Relaxed surfaces of CrPtPd5Te2 (I4mm)

Miller indices refer to the conventional cell with roughly a = 4.0 Å, c = 20.4 Å. A slab's termination, or an adsorbate's site, needn't be the most stable one. Unless it was free, the lattice is the bulk crystal's, which may come from another functional.

A (001) slab (2 Cr, 10 Pd, 2 Pt and 4 Te atoms), relaxed in RPBE with the first 10 atoms held:
18
Lattice="5.773 0 0 0 5.7727 0 0 0 22.0061" pbc="T T F"
Te 0 0 5.92
Te 2.886 2.886 5.92
Pd 1.443 1.443 7.616
Pd 4.33 1.443 7.616
Pd 1.443 4.329 7.616
Pd 4.33 4.329 7.616
Pd 0 0 9.503
Pd 2.886 2.886 9.503
Cr 2.886 0 9.555
Cr 0 2.886 9.555
Pd 1.443 1.443 11.407
Pd 4.33 1.443 11.407
Pd 1.443 4.329 11.407
Pd 4.33 4.329 11.407
Pt 2.886 0 13.399
Pt 0 2.886 13.399
Te 0 0 13.511
Te 2.886 2.886 13.511

A (001) slab with H added as an adsorbate (2 Cr, 1 H, 10 Pd, 2 Pt and 4 Te atoms, net moment 0.2 μB), relaxed in RPBE with the first 10 atoms held:
19
Lattice="0 5.7727 0 -5.773 0 0 0 0 22.0061" pbc="T T F"
Te 0 0 5.92
Te -2.886 2.886 5.92
Pd -4.33 1.443 7.616
Pd -1.443 1.443 7.616
Pd -4.33 4.329 7.616
Pd -1.443 4.329 7.616
Pd 0 0 9.503
Pd -2.886 2.886 9.503
Cr -2.886 0 9.555
Cr 0 2.886 9.555
Pd -4.315 1.429 11.42
Pd -1.456 1.43 11.424
Pd -4.315 4.344 11.42
Pd -1.456 4.343 11.424
Te -5.762 0 13.447
Pt -5.767 2.886 13.371
Te -2.879 2.886 13.449
Pt -2.882 0 13.594
H -2.876 0 15.17
